Relaxed crystal structures

Mg2VN2F (P63/mmc), relaxed in r2SCAN:
{"group": "P6_3/mmc", "cell": {"a": 2.972, "c": 15.36}, "sites": [["F", "2a", 0, 0, 0], ["V", "2b", 0, 0, 0.25], ["Mg", "4f", "2/3", "1/3", 0.1008], ["N", "4f", "1/3", "2/3", 0.1681]]}

MgHfV2N4 (P-3m1), relaxed in r2SCAN:
{"group": "P-3m1", "cell": {"a": 2.956, "c": 10.202}, "sites": [["Hf", "1a", 0, 0, 0], ["Mg", "1b", 0, 0, 0.5], ["V", "2d", "2/3", "1/3", 0.252], ["N", "2d", "1/3", "2/3", 0.1299], ["N", "2d", "1/3", "2/3", 0.3688]]}

MgV2F6 (C2/m), relaxed in r2SCAN:
{"group": "C2/m", "cell": {"a": 14.943, "b": 3.123, "c": 4.717, "beta": 94.61}, "sites": [["Mg", "2a", 0, 0, 0], ["V", "4i", 0.1589, 0.5, 0.5408], ["F", "4i", 0.0895, 0, 0.3304], ["F", "4i", 0.0631, 0.5, 0.8352], ["F", "4i", 0.2353, 0, 0.725]]}

MgCrVF6 (Pmn21), relaxed in r2SCAN:
{"group": "Pmn2_1", "cell": {"a": 3.063, "b": 14.82, "c": 4.856}, "sites": [["Cr", "2a", 0, 0.0934, 0], ["Mg", "2a", 0, 0.7424, 0.0266], ["V", "2a", 0, 0.4166, 0.0266], ["F", "2a", 0, 0.9746, 0.6627], ["F", "2a", 0, 0.839, 0.3233], ["F", "2a", 0, 0.1959, 0.3543], ["F", "2a", 0, 0.3171, 0.7249], ["F", "2a", 0, 0.6485, 0.7382], ["F", "2a", 0, 0.5178, 0.3197]]}

Mg3CrV2F12 (P-1), relaxed in r2SCAN:
{"group": "P-1", "cell": {"a": 3.105, "b": 4.686, "c": 14.425, "alpha": 89.07, "beta": 88.11, "gamma": 89.37}, "sites": [["Mg", "1a", 0, 0, 0], ["Mg", "2i", 0.476, 0.4927, 0.1573], ["Cr", "1h", 0.5, 0.5, 0.5], ["V", "2i", 0.0506, 0.0176, 0.6764], ["F", "2i", 0.0134, 0.7002, 0.9046], ["F", "2i", 0.0347, 0.3183, 0.7805], ["F", "2i", 0.0764, 0.7328, 0.5702], ["F", "2i", 0.4456, 0.7635, 0.3897], ["F", "2i", 0.458, 0.195, 0.2559], ["F", "2i", 0.4918, 0.8023, 0.0623]]}

NaMg7V2O9F (P4/mmm), relaxed in r2SCAN:
{"group": "P4/mmm", "cell": {"a": 2.998, "c": 21.523}, "sites": [["Na", "1a", 0, 0, 0], ["F", "1c", 0.5, 0.5, 0], ["Mg", "2h", 0.5, 0.5, 0.1071], ["O", "2g", 0, 0, 0.1067], ["Mg", "2g", 0, 0, 0.2047], ["O", "2h", 0.5, 0.5, 0.2035], ["V", "2h", 0.5, 0.5, 0.3034], ["O", "2g", 0, 0, 0.3034], ["Mg", "2g", 0, 0, 0.4021], ["O", "2h", 0.5, 0.5, 0.4033], ["Mg", "1d", 0.5, 0.5, 0.5], ["O", "1b", 0, 0, 0.5]]}

MgSnVO3F3 (Pmn21), relaxed in r2SCAN:
{"group": "Pmn2_1", "cell": {"a": 3.137, "b": 13.92, "c": 4.682}, "sites": [["Sn", "2a", 0, 0.0874, 0], ["V", "2a", 0, 0.7554, 0.9929], ["Mg", "2a", 0, 0.4189, 0.009], ["O", "2a", 0, 0.9822, 0.6899], ["O", "2a", 0, 0.8441, 0.298], ["O", "2a", 0, 0.1929, 0.3041], ["F", "2a", 0, 0.321, 0.6983], ["F", "2a", 0, 0.642, 0.7136], ["F", "2a", 0, 0.5182, 0.3139]]}

MgSnVO3F3 (P21), relaxed in r2SCANh:
{"group": "P2_1", "cell": {"a": 13.88, "b": 4.671, "c": 3.128, "beta": 90.46}, "sites": [["Sn", "2a", 0.0872, 0, 0.7516], ["V", "2a", 0.7552, 0.993, 0.7671], ["Mg", "2a", 0.4189, 0.0072, 0.7477], ["O", "2a", 0.982, 0.6914, 0.7503], ["O", "2a", 0.8441, 0.3011, 0.7466], ["O", "2a", 0.1923, 0.3061, 0.7548], ["F", "2a", 0.3213, 0.6957, 0.732], ["F", "2a", 0.6425, 0.7105, 0.7516], ["F", "2a", 0.5179, 0.3129, 0.7517]]}

MgSnVO3F3 (P21), relaxed in r2SCAN:
{"group": "P2_1", "cell": {"a": 13.925, "b": 4.685, "c": 3.135, "beta": 90.48}, "sites": [["Sn", "2a", 0.0873, 0, 0.7516], ["V", "2a", 0.7551, 0.9923, 0.7682], ["Mg", "2a", 0.419, 0.0065, 0.7476], ["O", "2a", 0.982, 0.6916, 0.7504], ["O", "2a", 0.8438, 0.3016, 0.7465], ["O", "2a", 0.1924, 0.3087, 0.7544], ["F", "2a", 0.3214, 0.6956, 0.7314], ["F", "2a", 0.6427, 0.7092, 0.7517], ["F", "2a", 0.5176, 0.3129, 0.7518]]}

MgSnVO3F3 (P21/c), relaxed in r2SCAN:
{"group": "P2_1/c", "cell": {"a": 15.498, "b": 4.682, "c": 5.646, "beta": 92.99}, "sites": [["Sn", "4e", 0.0869, 0.0022, 0.1682], ["V", "4e", 0.2473, -0.02, 0.5165], ["Mg", "4e", 0.4185, 0.0038, 0.8374], ["O", "4e", 0.0338, 0.6919, 0.3688], ["O", "4e", 0.1413, 0.3102, 0.9688], ["O", "4e", 0.2064, 0.701, 0.7148], ["F", "4e", 0.3058, 0.2972, 0.3092], ["F", "4e", 0.3708, 0.6909, 0.0398], ["F", "4e", 0.4677, 0.3062, 0.6333]]}

MgSnVO3F3 (Pca21), relaxed in r2SCAN:
{"group": "Pca2_1", "cell": {"a": 5.638, "b": 13.781, "c": 5.189}, "sites": [["Sn", "4a", 0.4149, 0.087, 0.25], ["V", "4a", 0.8989, 0.2444, 0.2375], ["Mg", "4a", 0.4014, 0.419, 0.2318], ["O", "4a", 0.1444, 0.0062, 0.4235], ["O", "4a", 0.1354, 0.1667, 0.0821], ["O", "4a", 0.8581, 0.1815, 0.5792], ["F", "4a", 0.6349, 0.3334, 0.4035], ["F", "4a", 0.1252, 0.3452, 0.3984], ["F", "4a", 0.1327, 0.4929, 0.0639]]}
